Relaxed surfaces of Hf5ZrC6 (C2/m)

Miller indices refer to the conventional cell with roughly a = 5.7 Å, b = 9.9 Å, c = 5.7 Å, beta = 109.5°. A slab's termination, or an adsorbate's site, needn't be the most stable one. Unless it was free, the lattice is the bulk crystal's, which may come from another functional.

A (10-1) slab (24 C, 20 Hf and 4 Zr atoms), relaxed in r2SCAN:
48
Lattice="6.579 0 0 0 9.8682 0 0 0 22.0056" pbc="T T F"
C 0.001 0 7.534
C 3.288 0 7.514
C 3.3 3.277 7.527
C 6.568 3.276 7.525
C 3.3 6.591 7.527
C 6.568 6.592 7.525
Hf 1.643 1.641 7.608
Hf 4.936 1.642 7.606
Zr 1.645 4.934 7.568
Hf 4.934 4.934 7.602
Hf 1.643 8.227 7.608
Hf 4.936 8.226 7.606
C 1.636 1.654 9.835
C 4.943 1.653 9.838
C 1.645 4.934 9.835
C 4.934 4.934 9.818
C 1.636 8.214 9.835
C 4.943 8.216 9.838
Zr 3.291 0 9.862
Hf 6.578 0 9.862
Hf 0.002 3.292 9.855
Hf 3.287 3.289 9.856
Hf 0.002 6.576 9.855
Hf 3.287 6.579 9.856
Hf 4.937 1.645 12.15
Hf 1.646 4.934 12.144
Zr 4.933 4.934 12.144
Hf 4.937 8.223 12.15
C 0 0 12.171
C 3.29 0 12.187
Hf 1.643 1.642 12.151
C 0.009 3.28 12.171
C 3.281 3.281 12.168
C 0.009 6.588 12.171
C 3.281 6.587 12.168
Hf 1.643 8.226 12.151
Zr 0 0 14.438
Hf 3.29 0 14.404
Hf 0.002 3.293 14.398
Hf 3.288 3.292 14.399
Hf 0.002 6.575 14.398
Hf 3.288 6.576 14.399
C 1.656 1.658 14.481
C 4.923 1.657 14.479
C 1.644 4.934 14.472
C 4.936 4.934 14.491
C 1.656 8.21 14.481
C 4.923 8.211 14.479

A (10-1) slab with CO added as an adsorbate (25 C, 20 Hf, 1 O and 4 Zr atoms), relaxed in r2SCAN with the first 24 atoms held:
50
Lattice="6.579 0 0 0 9.8682 0 0 0 22.0056" pbc="T T F"
C 0.001 0 6.284
C 3.288 0 6.264
C 3.3 3.277 6.277
C 6.568 3.276 6.275
Zr 1.645 4.934 6.318
C 3.3 6.591 6.277
C 6.568 6.592 6.275
Hf 1.643 1.641 6.358
Hf 4.936 1.642 6.356
Hf 4.934 4.934 6.352
Hf 1.643 8.227 6.358
Hf 4.936 8.226 6.356
Zr 3.291 0 8.612
Hf 6.578 0 8.612
C 1.636 1.654 8.585
C 4.943 1.653 8.588
Hf 0.002 3.292 8.605
Hf 3.287 3.289 8.606
C 1.645 4.934 8.585
C 4.934 4.934 8.568
Hf 0.002 6.576 8.605
Hf 3.287 6.579 8.606
C 1.636 8.214 8.585
C 4.943 8.216 8.588
C 0.003 0 10.924
C 3.284 0 10.941
Hf 1.642 1.624 10.874
Hf 4.936 1.643 10.897
C 0.002 3.285 10.944
C 3.288 3.286 10.941
Hf 1.646 4.934 10.899
Zr 4.934 4.934 10.857
C 0.002 6.583 10.944
C 3.288 6.582 10.941
Hf 1.642 8.245 10.874
Hf 4.936 8.226 10.897
Hf 3.294 0 13.148
Hf 0.064 3.219 13.135
Hf 3.23 3.219 13.134
Hf 0.064 6.649 13.134
Hf 3.229 6.649 13.134
Zr 6.567 0 13.181
C 4.923 1.649 13.232
C 1.654 1.666 13.229
C 1.644 4.935 13.226
C 1.654 8.202 13.23
C 4.923 8.22 13.232
C 4.937 4.934 13.431
C 4.933 4.932 14.745
O 4.935 4.927 15.926

A (10-1) slab with CO added as an adsorbate (25 C, 20 Hf, 1 O and 4 Zr atoms), relaxed in r2SCAN with the first 24 atoms held:
50
Lattice="6.579 0 0 0 9.8682 0 0 0 22.0056" pbc="T T F"
C 0.001 0 6.284
C 3.288 0 6.264
C 3.3 3.277 6.277
C 6.568 3.276 6.275
Zr 1.645 4.934 6.318
C 3.3 6.591 6.277
C 6.568 6.592 6.275
Hf 1.643 1.641 6.358
Hf 4.936 1.642 6.356
Hf 4.934 4.934 6.352
Hf 1.643 8.227 6.358
Hf 4.936 8.226 6.356
Zr 3.291 0 8.612
Hf 6.578 0 8.612
C 1.636 1.654 8.585
C 4.943 1.653 8.588
Hf 0.002 3.292 8.605
Hf 3.287 3.289 8.606
C 1.645 4.934 8.585
C 4.934 4.934 8.568
Hf 0.002 6.576 8.605
Hf 3.287 6.579 8.606
C 1.636 8.214 8.585
C 4.943 8.216 8.588
C 6.574 0.008 10.933
Hf 1.648 1.638 10.904
Hf 4.936 1.651 10.887
C 0.007 3.282 10.916
C 3.287 3.282 10.917
Hf 1.644 4.935 10.885
Zr 4.93 4.93 10.881
C 0.015 6.582 10.933
C 3.276 6.593 10.913
Hf 1.664 8.216 10.918
Hf 4.924 8.233 10.92
C 3.284 9.862 10.959
Hf 0.01 3.3 13.143
Hf 3.284 3.301 13.143
Hf 6.546 6.532 13.142
Zr 6.539 0.045 13.181
C 1.671 1.681 13.214
C 4.936 1.659 13.23
C 1.66 4.908 13.209
C 4.961 4.922 13.242
Hf 3.324 6.504 13.184
C 1.611 8.227 13.223
C 4.99 8.198 13.208
Hf 3.326 0.103 13.265
C 2.313 8.139 14.433
O 2.637 9.079 15.235

A (131) slab (24 C, 20 Hf and 4 Zr atoms), relaxed in r2SCAN:
48
Lattice="7.3557 0 0 2.9439 8.8285 0 0 0 22.0033" pbc="T T F"
C 5.15 0.736 7.514
C 8.091 2.206 7.53
C 3.674 3.662 7.527
C 6.636 5.144 7.525
C 9.549 6.627 7.528
C 5.154 8.109 7.529
Hf 7.355 0.005 7.607
Hf 2.941 1.472 7.605
Hf 5.889 2.939 7.605
Hf 8.825 4.411 7.6
Zr 4.414 5.886 7.567
Hf 7.36 7.359 7.605
C 2.931 1.475 9.836
C 5.889 2.955 9.833
C 1.473 4.414 9.82
C 4.414 5.886 9.834
C 7.353 7.345 9.834
C 2.956 8.824 9.834
Zr 5.149 0.735 9.861
Hf 0.736 2.207 9.857
Hf 3.679 3.681 9.853
Hf 6.618 5.152 9.852
Hf 2.211 6.621 9.853
Hf 5.151 8.09 9.854
Hf 5.885 2.943 12.146
Zr 1.472 4.415 12.143
Hf 4.414 5.888 12.149
C 5.148 0.736 12.183
Hf 2.942 1.469 12.15
C 0.732 2.195 12.17
C 3.69 3.675 12.167
C 6.609 5.155 12.169
C 2.212 6.633 12.169
Hf 7.354 7.358 12.151
C 5.151 8.093 12.169
Hf 2.947 8.827 12.151
Hf 5.152 0.739 14.403
Hf 8.088 2.211 14.398
Hf 3.68 3.678 14.398
Hf 6.622 5.145 14.397
Hf 9.561 6.62 14.398
Zr 5.151 8.093 14.436
C 7.341 0.006 14.479
C 2.947 1.487 14.476
C 5.886 2.944 14.473
C 1.471 4.414 14.489
C 4.411 5.87 14.474
C 7.372 7.351 14.475

A (131) slab with CO added as an adsorbate (25 C, 20 Hf, 1 O and 4 Zr atoms), relaxed in r2SCAN with the first 24 atoms held:
50
Lattice="7.3557 0 0 2.9439 8.8285 0 0 0 22.0033" pbc="T T F"
C 5.15 0.736 6.264
C 8.091 2.206 6.28
C 3.674 3.662 6.277
C 6.636 5.144 6.275
Zr 4.414 5.886 6.317
C 9.549 6.627 6.278
C 5.154 8.109 6.279
Hf 7.355 0.005 6.357
Hf 2.941 1.472 6.355
Hf 5.889 2.939 6.355
Hf 8.825 4.411 6.35
Hf 7.36 7.359 6.355
Zr 5.149 0.735 8.611
C 2.931 1.475 8.586
Hf 0.736 2.207 8.607
C 5.889 2.955 8.583
Hf 3.679 3.681 8.603
C 1.473 4.414 8.57
Hf 6.618 5.152 8.602
C 4.414 5.886 8.584
Hf 2.211 6.621 8.603
C 7.353 7.345 8.584
Hf 5.151 8.09 8.604
C 2.956 8.824 8.584
C 5.146 0.735 10.935
Hf 2.945 1.466 10.891
C 8.085 2.2 10.948
Hf 5.893 2.938 10.881
C 3.681 3.676 10.942
Zr 1.473 4.415 10.86
C 6.619 5.153 10.944
Hf 4.406 5.893 10.884
C 2.215 6.629 10.947
Hf 7.351 7.361 10.892
C 5.153 8.093 10.921
Hf 2.947 8.827 10.869
Hf 5.136 0.734 13.141
Hf 8.054 2.109 13.141
Hf 3.767 3.635 13.137
Hf 6.535 5.187 13.135
Hf 9.591 6.723 13.141
C 7.34 0.006 13.229
C 2.946 1.479 13.232
C 5.87 2.941 13.235
C 4.428 5.871 13.234
C 7.374 7.358 13.232
Zr 5.168 8.098 13.174
C 1.474 4.412 13.432
C 8.825 4.414 14.745
O 8.827 4.414 15.926

A (131) slab with CO added as an adsorbate (25 C, 20 Hf, 1 O and 4 Zr atoms), relaxed in r2SCAN with the first 24 atoms held:
50
Lattice="7.3557 0 0 2.9439 8.8285 0 0 0 22.0033" pbc="T T F"
C 5.15 0.736 6.264
C 8.091 2.206 6.28
C 3.674 3.662 6.277
C 6.636 5.144 6.275
Zr 4.414 5.886 6.317
C 9.549 6.627 6.278
C 5.154 8.109 6.279
Hf 7.355 0.005 6.357
Hf 2.941 1.472 6.355
Hf 5.889 2.939 6.355
Hf 8.825 4.411 6.35
Hf 7.36 7.359 6.355
Zr 5.149 0.735 8.611
C 2.931 1.475 8.586
Hf 0.736 2.207 8.607
C 5.889 2.955 8.583
Hf 3.679 3.681 8.603
C 1.473 4.414 8.57
Hf 6.618 5.152 8.602
C 4.414 5.886 8.584
Hf 2.211 6.621 8.603
C 7.353 7.345 8.584
Hf 5.151 8.09 8.604
C 2.956 8.824 8.584
Hf 0.002 0.001 10.884
C 5.147 0.73 10.921
Hf 2.943 1.467 10.886
C 8.089 2.202 10.914
Hf 5.899 2.954 10.907
C 3.685 3.677 10.933
Zr 8.811 4.396 10.919
C 6.616 5.149 10.938
Hf 4.41 5.891 10.893
C 2.216 6.639 10.932
Hf 7.35 7.353 10.902
C 5.149 8.094 10.916
Hf 5.143 0.742 13.141
Hf 3.725 3.641 13.142
Hf 9.585 6.689 13.142
C 2.945 1.46 13.209
Hf 0.733 2.13 13.188
C 5.83 2.899 13.189
C 4.399 5.872 13.231
C 7.344 7.361 13.204
Zr 5.161 8.108 13.177
C 10.272 8.817 13.23
C 1.515 4.452 13.269
Hf 6.537 5.22 13.266
C 8.234 4.016 14.454
O 7.492 4.715 15.228
